Relaxed crystal structures

CsKAuBi (Ama2), relaxed in r2SCAN+rVV10:
{"group": "Ama2", "cell": {"a": 7.06, "b": 7.879, "c": 11.222}, "sites": [["K", "4b", 0.25, 0.1877, 0.322], ["Cs", "4b", 0.25, 0.1893, 0.6528], ["Au", "4a", 0, 0, -0.0343], ["Bi", "4b", 0.25, 0.264, -0.0109]]}

RbKAuBi (Ama2), relaxed in r2SCAN+rVV10:
{"group": "Ama2", "cell": {"a": 6.795, "b": 7.89, "c": 10.867}, "sites": [["K", "4b", 0.25, 0.1825, 0.326], ["Rb", "4b", 0.25, 0.1835, 0.6621], ["Au", "4a", 0, 0, -0.017], ["Bi", "4b", 0.25, 0.2726, -0.0056]]}

RbKAuBi (Pnma), relaxed in r2SCAN+rVV10:
{"group": "Pbnm", "cell": {"a": 10.844, "b": 7.905, "c": 6.767}, "sites": [["K", "4c", 0.3463, 0.1918, 0.25], ["Rb", "4c", 0.684, 0.1647, 0.25], ["Au", "4a", 0, 0, 0], ["Bi", "4c", 0.0192, 0.2719, 0.25]]}

RbKAgBi (Ama2), relaxed in r2SCAN+rVV10:
{"group": "Ama2", "cell": {"a": 6.432, "b": 8.445, "c": 10.821}, "sites": [["K", "4b", 0.25, 0.1534, 0.326], ["Rb", "4b", 0.25, 0.1539, 0.669], ["Ag", "4a", 0, 0, -0.008], ["Bi", "4b", 0.25, 0.2678, -0.0018]]}

RbKAuBi (P21/m), relaxed in r2SCAN+rVV10:
{"group": "P2_1/m", "cell": {"a": 6.387, "b": 6.74, "c": 7.071, "beta": 108.08}, "sites": [["Rb", "2e", 0.4788, 0.25, 0.8582], ["K", "2e", 0.8352, 0.25, 0.5384], ["Au", "2a", 0, 0, 0], ["Bi", "2e", 0.2501, 0.25, 0.2881]]}

RbKAuBi (Pbcm), relaxed in r2SCAN+rVV10:
{"group": "Pbcm", "cell": {"a": 10.865, "b": 7.88, "c": 6.791}, "sites": [["K", "4d", 0.0758, 0.9247, 0.25], ["Rb", "4d", 0.4128, 0.9408, 0.25], ["Au", "4c", 0.234, 0.25, 0], ["Bi", "4d", 0.2432, 0.5232, 0.25]]}
